Relaxed structures: amorphous Sn67In19Al8Zn6 oxide

A learned potential made each cell by melting and quenching, and DFT then relaxed it at 0 K.

A cell of the glass, with its volume free (Al3In7O65Sn24Zn2), relaxed in r2SCAN+rVV10:
101
Lattice="10.7687 0 0 0 10.7687 0 0 0 10.7687" pbc="T T T"
O 7.413 2.419 0.011
O 6.13 5.146 0.069
O 5.515 10.59 0.068
Sn 7.467 6.592 0.223
O 10.654 3.434 0.331
O 8.198 10.015 0.326
O 3.852 4.396 0.35
Sn 3.691 0.65 0.534
O 2.024 1.823 0.98
Sn 10.535 5.611 0.985
O 9.167 7.184 1.061
O 0.889 7.99 1.149
Sn 6.986 0.747 1.232
O 1.635 5.058 1.156
Sn 9.809 9.09 1.196
Sn 10.754 1.594 1.308
O 5.098 1.965 1.324
O 3.812 7.027 1.494
O 3.769 9.732 1.825
Sn 5.441 8.467 1.863
O 0.366 10.508 1.977
O 8.832 0.986 2.116
O 6.779 6.816 2.228
Sn 2.406 8.356 2.307
In 3.14 5.039 2.497
O 6.573 10.005 2.537
O 10.299 2.755 2.958
O 10.077 5.478 2.957
O 6.859 2.23 3.136
O 9.44 8.779 3.224
O 4.909 4.642 3.449
O 2.277 6.771 3.604
O 2.079 3.567 3.665
O 5.247 8.039 3.845
Sn 8.653 1.969 3.905
O 2.009 9.387 3.97
In 0.05 10.232 4.135
Sn 6.11 6.183 4.171
Zn 9.68 6.97 4.232
In 7.495 9.114 4.157
O 4.243 1.192 4.347
Sn 0.18 4.157 4.268
Sn 5.518 2.875 4.461
O 8.781 0.165 4.872
O 7.821 7.128 4.907
O 0.551 1.3 4.972
Sn 2.453 2.167 5.08
O 6.791 4.357 5.08
Sn 1.903 7.787 5.292
O 9.304 3.241 5.366
O 0.218 5.842 5.375
O 0.076 8.584 5.519
O 6.34 10.01 5.703
O 4.041 3.239 5.888
Sn 4.418 10.462 5.867
O 6.916 1.887 5.953
O 1.155 3.504 6.138
O 3.574 8.648 6.091
O 5.605 6.484 6.151
O 2.599 0.537 6.259
O 2.511 6.39 6.609
Sn 7.868 0.129 6.772
Sn 7.565 3.651 6.838
O 8.52 8.814 6.831
In 10.671 1.947 7.014
Sn 7.312 7.238 7.172
Al 10.348 8.842 7.236
Sn 0.933 5.275 7.283
O 8.208 5.449 7.412
Sn 4.185 7.229 7.457
O 9.855 10.715 7.581
O 10.514 7.042 7.691
O 1.313 9.208 7.837
O 8.742 2.364 7.91
In 4.131 3.705 7.882
O 4.416 10.679 7.894
O 5.802 8.282 7.991
Sn 2.4 0.116 8.281
O 6.153 3.334 8.367
O 10.276 4.35 8.374
O 1.367 1.791 8.502
O 4.811 5.637 8.53
O 2.31 4.508 8.564
O 7.483 10.733 8.692
Al 9.5 6.013 8.853
Zn 5.79 9.816 9.133
O 8.141 7.209 9.161
O 3.217 7.519 9.319
Al 9.079 10.522 9.51
O 3.923 2.252 9.62
In 1.27 8.149 9.724
Sn 9.124 3.084 9.78
O 0.218 6.319 9.946
O 10.276 9.272 9.941
O 9.845 1.22 10.226
O 2.547 10.228 10.153
In 2.01 3.462 10.343
O 8.791 5.016 10.418
Sn 4.378 6.255 10.416
Sn 5.561 3.23 10.498
O 5.816 7.821 10.729

A cell of the glass, with its volume free (Al3In7O65Sn24Zn2), relaxed in r2SCAN+rVV10:
101
Lattice="10.7529 0 0 0 10.7529 0 0 0 10.7529" pbc="T T T"
In 7.041 3.552 0.219
O 3.637 4.337 0.179
O 7.862 7.239 0.238
O 10.671 3.894 0.319
Sn 7.118 9.216 0.488
O 9.018 9.95 0.479
O 3.203 1.83 0.704
O 3.793 9.722 0.807
O 2.604 6.993 0.881
O 0.732 9.198 0.931
O 0.301 1.165 1.031
O 10.269 6.36 1.165
O 6.208 5.125 1.331
O 5.683 7.851 1.252
Sn 4.708 0.682 1.373
O 5.736 2.464 1.8
O 8.478 3.254 1.814
Sn 3.877 8.105 2.034
O 6.505 10.647 2.013
In 4.402 4.46 2.13
Sn 0.839 7.525 2.133
Sn 10.147 4.521 2.205
Sn 7.174 6.647 2.185
Sn 10.205 10.418 2.166
In 1.847 2.01 2.374
O 7.764 8.527 2.621
Sn 7.373 1.996 2.921
O 3.544 0.692 3.049
O 8.659 5.56 3.107
O 4.124 6.335 3.084
O 2.266 8.661 3.141
O 0.835 5.822 3.242
O 8.908 0.738 3.292
O 0.248 3.09 3.319
O 10.336 8.721 3.279
O 3.206 3.417 3.421
O 0.866 0.461 3.631
Sn 6.586 9.675 3.797
O 4.749 8.876 3.872
O 6.546 6.426 4.217
O 6.207 0.851 4.283
Sn 2.57 10.339 4.337
O 7.162 3.26 4.497
In 10.221 1.946 4.941
Zn 9.353 8.553 4.911
Sn 7.992 5.2 5.007
Sn 4.677 6.949 4.98
In 0.867 6.019 5.275
Sn 3.398 3.345 5.416
O 7.506 9.103 5.404
O 9.443 6.649 5.544
O 2.743 7.192 5.478
O 2.729 1.479 5.698
O 9.397 3.878 5.775
O 4.41 5.13 5.834
O 1.584 4.135 5.921
O 8.626 0.99 5.991
Sn 6.717 1.756 5.989
O 2.637 9.816 6.226
O 5.091 2.853 6.457
O 0.291 0.9 6.587
O 5.105 8.026 6.637
O 9.859 9.116 6.737
O 6.969 4.97 6.83
O 0.796 7.113 7.036
O 5.941 0.258 7.225
Al 9.549 0.037 7.254
Al 5.196 4.511 7.346
Sn 2.459 8.112 7.268
Sn 6.723 9.073 7.289
Al 9.756 7.389 7.379
Sn 2.035 0.635 7.549
O 7.399 2.521 7.732
Sn 8.617 4.081 7.716
O 7.889 7.412 7.692
In 1.213 4.073 7.942
O 9.908 5.58 7.921
O 3.524 3.996 8.129
O 8.095 10.29 8.334
O 10.147 3.077 8.452
O 1.593 9.585 8.559
O 3.686 0.627 8.76
O 5.27 5.621 8.886
O 10.339 0.422 8.996
Sn 6.853 1.05 8.994
O 1.671 2.239 8.985
O 3.47 7.78 8.963
O 10.05 7.777 9.198
O 1.534 5.581 9.3
Sn 6.941 6.651 9.277
O 6.141 8.558 9.327
Sn 3.608 2.576 9.618
O 8 4.894 9.597
Zn 4.147 9.596 9.616
O 5.621 2.607 9.671
Sn 3.353 6.01 9.9
Sn 10.709 9.451 9.871
In 10.283 5.81 9.97
Sn 10.252 2.087 10.183
O 8.219 1.902 10.283
O 5.904 0.021 10.428

A cell of the glass, with its volume free (Al3In7O65Sn24Zn2), relaxed in r2SCAN+rVV10:
101
Lattice="10.7595 0 0 0 10.7595 0 0 0 10.7595" pbc="T T T"
O 6.725 2.219 0.126
Sn 0.037 1.555 0.253
Sn 7.176 6.651 0.337
Sn 2.326 9.154 0.443
O 8.465 8.276 0.505
O 4.132 2.055 0.6
Zn 4.257 6.702 0.713
O 10.669 5.512 0.831
In 1.826 4.695 0.853
O 0.562 8.476 1.136
Sn 8.042 10.253 1.075
O 1.377 2.692 1.255
In 5.445 3.662 1.319
O 5.739 7.756 1.349
O 1.412 0.168 1.408
O 3.698 5.055 1.566
O 6.088 10.518 1.621
O 9.52 1.306 1.994
Sn 2.847 1.638 2.134
O 8.188 6.123 2.057
O 3.235 8.364 2.075
Al 9.891 5.4 2.366
Sn 5.036 9.105 2.795
O 9.044 9.657 2.79
O 6.762 3.496 2.93
O 1.454 4.858 2.943
O 3.872 0.121 2.977
Sn 0.101 0.153 3.149
O 3.973 3.028 3.119
In 1.379 7.789 3.137
O 9.852 3.83 3.159
O 10.302 6.862 3.301
Sn 8.407 2.563 3.532
O 5.166 5.838 3.59
Sn 8.451 7.514 3.562
O 7.075 1.056 3.741
Sn 3.36 5.013 3.658
O 1.565 1.532 3.843
O 6.815 8.727 3.798
Zn 5.461 2.225 4.164
O 1.176 9.601 4.181
In 0.782 3.492 4.516
O 2.496 6.746 4.488
O 9.666 0.954 4.611
Sn 7.952 10.289 4.594
O 7.99 5.865 4.681
O 4.363 9.014 4.756
In 3.061 10.754 4.971
O 9.037 8.714 5.152
Sn 6.086 5.456 5.272
O 2.557 4.318 5.412
O 0.062 5.282 5.497
O 4.727 1.144 5.624
O 8.704 3.149 5.599
O 5.612 3.584 5.633
Al 1.657 5.995 5.892
O 7.958 0.353 6.389
Sn 9.04 5.103 6.353
O 4.695 6.392 6.374
O 0.586 2.711 6.574
Sn 9.672 1.601 6.718
O 1.392 7.68 6.739
Sn 4.524 8.368 6.673
In 10.369 8.693 6.723
O 3.102 9.853 6.927
O 7.093 5.812 7.053
O 6.513 8.829 7.114
O 0.217 10.707 7.057
Sn 4.968 2.414 7.213
O 9.253 6.934 7.154
O 2.959 1.727 7.546
O 1.843 5.453 7.582
Al 7.674 7.494 7.773
Sn 1.995 3.471 7.911
O 9.414 4.073 8.075
Sn 1.967 0.103 8.238
O 6.427 3.517 8.23
O 3.961 3.937 8.22
Sn 7.357 10.488 8.177
O 5.592 0.839 8.429
O 8.854 9.004 8.426
O 8.619 1.416 8.492
In 5.4 5.52 8.481
O 3.941 7.597 8.456
Sn 1.991 7.151 8.64
O 6.709 7.19 9.216
O 1.064 1.483 9.319
O 0.002 6.913 9.309
O 1.267 9.197 9.309
Sn 7.885 3.095 9.455
O 1.266 4.204 9.653
Sn 10.154 4.984 9.738
O 6.933 10.234 10.097
O 8.191 5.125 10.154
Sn 10.119 8.62 10.181
O 3.57 10.334 10.158
Sn 5.318 0.668 10.518
O 9.596 3.058 10.55
O 2.545 7.071 10.601
O 5.63 5.304 10.698
O 9.705 10.572 10.665

A cell of the glass, with its volume free (Al3In7O65Sn24Zn2), relaxed in r2SCAN+rVV10:
101
Lattice="10.8405 0 0 0 10.8405 0 0 0 10.8405" pbc="T T T"
Zn 0.426 8.814 0.153
O 0.637 2.448 0.354
O 8.832 0.7 0.742
O 4.211 1.686 0.652
O 7.408 5.915 0.698
Sn 5.051 10.619 0.691
O 3.172 4.176 0.885
O 5.934 3.522 1.001
O 9.536 8.704 0.975
O 6.179 8.808 0.975
O 9.987 4.565 1.192
O 4.89 6.336 1.397
In 7.499 2.123 1.507
O 1.275 6.02 1.651
O 2.205 0.83 1.779
O 3.963 9.555 1.997
O 1.093 8.959 2.068
O 6.194 0.62 2.21
Sn 6.331 5.05 2.217
Al 10.525 5.679 2.368
Sn 3.49 2.343 2.463
Sn 2.945 5.418 2.552
Sn 5.167 7.997 2.614
O 1.904 3.426 2.93
Sn 10.121 8.76 2.89
O 7.601 3.665 3.045
Sn 2.323 10.121 3.037
O 9.405 6.904 3.056
O 4.566 4.093 3.228
O 3.428 7.238 3.331
O 9.407 10.381 3.584
O 6.281 6.496 3.695
O 3.996 1.031 4.006
O 10.79 5.118 4.006
In 5.999 0.299 4.348
O 5.902 9.018 4.279
O 1.169 0.296 4.4
O 10.101 2.447 4.487
Al 10.257 0.659 4.595
O 7.843 1.232 4.749
Sn 0.961 3.574 4.698
O 2.474 5.226 4.688
O 0.457 7.941 4.668
O 3.12 9.466 4.797
Sn 8.053 3.243 4.966
Sn 9.902 6.58 5.146
In 2.486 7.429 5.243
In 4.415 4.541 5.336
O 2.252 2.362 5.636
Sn 6.331 7.474 5.559
O 8.405 7.83 5.588
O 8.801 4.955 5.686
Sn 2.744 0.337 5.838
O 6.286 3.896 5.855
O 4.485 6.609 6.05
O 10 0.247 6.312
O 6.106 1.006 6.531
O 0.591 3.944 6.699
Sn 8.105 0.713 6.876
O 8.453 2.736 7.004
O 3.6 4.257 7.234
O 10.301 6.378 7.23
O 7.464 9.736 7.242
O 2.233 7.364 7.347
O 1.729 10.052 7.251
O 3.489 1.342 7.429
O 6.706 6.979 7.408
O 4.426 9.747 7.367
Sn 9.639 4.412 7.515
Sn 2.131 2.924 7.649
Sn 8.379 8.044 7.753
Zn 6.565 3.86 7.851
Sn 0.01 10.576 8.118
Sn 5.178 0.568 8.246
Sn 3.641 6.031 8.177
O 10.233 8.659 8.263
O 0.852 1.58 8.475
O 8.013 5.024 8.588
Al 0.611 6.97 8.636
Sn 2.997 9.032 8.56
O 9.053 0.571 8.805
O 5.649 2.466 8.923
O 1.858 5.482 9.023
O 10.324 3.745 9.281
O 5.145 5.158 9.343
O 4.29 7.623 9.262
O 2.812 2.826 9.577
O 7.733 8.053 9.653
O 1.564 8.172 9.65
O 6.232 10.776 9.931
O 10.388 6.314 9.964
O 3.47 10.578 9.959
Sn 9.812 1.891 10.194
O 0.468 10.676 10.191
Sn 4.609 3.468 10.35
In 6.023 7.012 10.29
Sn 8.866 5.048 10.445
Sn 2.009 1.134 10.534
O 8.237 3.073 10.629
In 1.091 4.57 10.776
In 8.062 9.747 10.808

A cell of the glass, with its volume free (Al2In6O63Sn24Zn3), relaxed in r2SCAN+rVV10:
98
Lattice="10.7279 0 0 0 10.7279 0 0 0 10.7279" pbc="T T T"
O 9.507 3.633 0.108
O 3.456 0.238 0.263
O 3.708 3.391 0.328
In 4.959 9.322 0.379
O 6.56 10.679 0.537
Zn 8.46 7.343 0.601
Sn 0.254 4.964 0.657
O 8.985 9.215 0.848
Sn 2.543 1.901 1.008
O 7.495 5.786 1.109
Sn 10.47 10.539 1.094
O 6.609 2.97 1.197
O 1.828 6.079 1.191
O 1.099 3.296 1.664
O 4.413 5.746 1.683
O 9.366 1.464 1.865
In 7.312 1.156 2.008
O 1.305 0.756 2.08
In 4.87 3.761 2.21
O 5.148 8.443 2.31
O 9.971 4.962 2.413
O 3.954 1.942 2.552
In 6.221 6.524 2.572
O 0.191 9.487 2.845
Zn 2.709 6.111 2.91
Sn 10.28 2.907 2.96
O 8.249 10.219 3.479
O 3.172 4.436 3.611
O 6.256 4.494 3.636
O 8.115 7.114 3.74
O 6.243 1.264 3.842
O 2.518 7.688 3.898
Sn 1.321 0.181 4.034
Sn 9.513 8.706 4.016
O 3.358 10.341 4.004
O 8.737 3.543 4.228
Sn 4.293 8.508 4.186
Sn 9.474 5.505 4.293
O 10.49 1.45 4.386
Sn 4.292 1.38 4.458
O 5.428 6.758 4.566
O 10.629 7.119 4.649
O 0.334 4.118 4.751
O 2.344 1.782 4.929
O 6.057 9.125 5.043
Sn 7.21 10.71 5.087
Sn 2.268 3.951 5.245
O 0.39 9.681 5.411
Sn 5.949 4.377 5.563
O 4.347 3.145 5.673
Sn 6.957 7.398 5.81
In 1.645 7.815 5.87
O 8.569 8.913 5.872
In 9.578 2.571 5.984
O 8.42 5.85 6.078
O 5.447 0.614 6.243
O 3.643 8.608 6.175
O 2.231 5.832 6.266
O 7.183 3.067 6.394
O 8.367 0.757 6.52
O 5.951 5.783 6.965
O 1.906 3.396 7.146
Sn 10.018 10.112 7.119
Zn 3.293 2.138 7.345
Sn 4.759 9.715 7.444
O 3.088 0.31 7.605
O 10.619 1.261 7.557
O 9.815 3.801 7.648
O 6.221 8.183 7.551
Al 9.159 5.434 7.671
Sn 6.697 1.779 7.822
O 10.63 6.42 7.811
O 1.032 9.114 7.852
Sn 1.641 5.201 8.089
O 4.898 2.394 8.466
O 6.558 10.635 8.502
O 9.245 8.997 8.626
O 3.503 4.933 8.935
O 8.064 5.708 8.999
Sn 6.254 6.658 8.951
O 7.898 2.571 9.197
O 3.944 9.241 9.198
Sn 10.232 2.417 9.263
O 1.98 6.875 9.302
Sn 0.22 7.891 9.312
Sn 2.289 10.446 9.357
Al 4.534 3.664 9.545
O 0.893 4.143 9.626
O 5.861 4.75 9.802
Sn 7.927 9.972 9.927
O 1.33 1.483 10.016
O 9.514 0.604 10.087
O 4.823 7.232 10.248
O 7.052 8.163 10.156
O 0.965 9.405 10.539
Sn 7.594 4.136 10.6
Sn 3.339 6.068 10.645
O 10.149 6.688 10.686

A cell of the glass, with its volume free (Al3In7O65Sn24Zn2), relaxed in r2SCAN+rVV10:
101
Lattice="10.8301 0 0 0 10.8301 0 0 0 10.8301" pbc="T T T"
O 1.006 4.83 0.328
O 4.09 3.583 0.361
In 6.401 3.968 0.46
O 1.998 2.072 0.803
O 9.847 0.233 1.012
O 1.357 7.848 0.953
Sn 4.194 1.605 1.112
Sn 7.636 0.745 1.178
O 4.818 7.064 1.215
Sn 10.011 4.478 1.32
Sn 2.555 9.411 1.282
O 6.177 2.089 1.376
O 8.022 7.17 1.499
Sn 6.427 8.276 1.451
Sn 2.236 3.874 1.66
O 8.131 4.021 1.902
O 6.464 10.143 1.979
O 3.821 10.747 2.158
O 10.354 6.213 2.359
O 2.774 5.541 2.553
O 3.579 2.701 2.773
O 0.429 3.76 2.756
O 1.195 10.093 2.803
O 5.659 4.766 2.949
In 1.326 7.055 2.934
Al 8.963 7.07 2.939
O 8.29 0.866 3.025
O 3.236 8.247 3.038
Sn 10.011 10.587 2.969
Sn 4.481 6.49 3.156
O 5.947 7.874 3.409
O 9.601 8.623 3.556
O 0.038 1.38 3.72
Sn 7.497 4.191 3.826
In 4.916 9.698 3.817
O 6.313 2.57 4.207
O 8.338 5.977 4.178
Al 0.021 3.087 4.403
Sn 4.486 3.487 4.356
Sn 1.638 0.545 4.528
O 8.959 2.99 4.645
O 1.895 2.609 4.756
O 4.111 5.414 4.913
Sn 7.7 1.233 5.014
O 1.698 7.022 4.959
O 3.331 10.515 5.115
O 6.166 10.682 5.18
O 9.221 10.757 5.166
O 0.805 9.598 5.509
O 7.634 8.143 5.663
O 4.575 8.265 5.705
Sn 9.561 8.871 5.663
O 0.28 4.135 5.894
O 6.821 4.76 5.872
O 4.098 2.55 6.05
O 10.051 6.893 6.04
Sn 2.589 8.686 6.027
Zn 4.876 0.855 6.323
Sn 8.194 6.181 6.311
O 0.861 1.093 6.457
Sn 0.952 5.904 6.561
O 6.981 1.807 6.873
Sn 1.957 2.715 6.851
In 4.145 6.041 6.898
Sn 6.225 8.79 7.068
O 2.512 4.594 7.289
O 2.323 7.206 7.379
O 10.156 9.24 7.519
Al 0.55 10.521 7.458
Sn 6.82 3.632 7.659
O 8.683 4.455 7.703
O 2.179 9.873 7.753
O 7.559 10.066 7.821
O 4.989 10.426 7.811
O 7.583 7.113 7.95
O 5.089 4.527 7.981
O 4.976 7.543 8.079
O 3.114 1.829 8.397
O 0.228 5.836 8.496
O 0.804 2.865 8.707
Zn 6.425 0.809 8.861
O 10.528 0.348 8.963
Sn 10.147 4.099 9.058
Sn 9.018 9.788 9.15
Sn 3.421 10.592 9.147
In 3.535 3.809 9.183
O 6.733 2.792 9.464
O 3.226 5.896 9.743
In 8.067 6.869 9.99
Sn 4.803 7.119 10.016
O 7.799 0.247 10.148
In 1.31 6.694 10.068
O 9.627 8.24 10.139
O 6.3 5.68 10.231
O 4.764 0.699 10.277
O 6.479 8.381 10.285
O 3.612 8.842 10.339
O 9.213 5.214 10.446
Sn 0.422 1.282 10.595
O 1.85 10.631 10.569
O 9.946 2.811 10.795
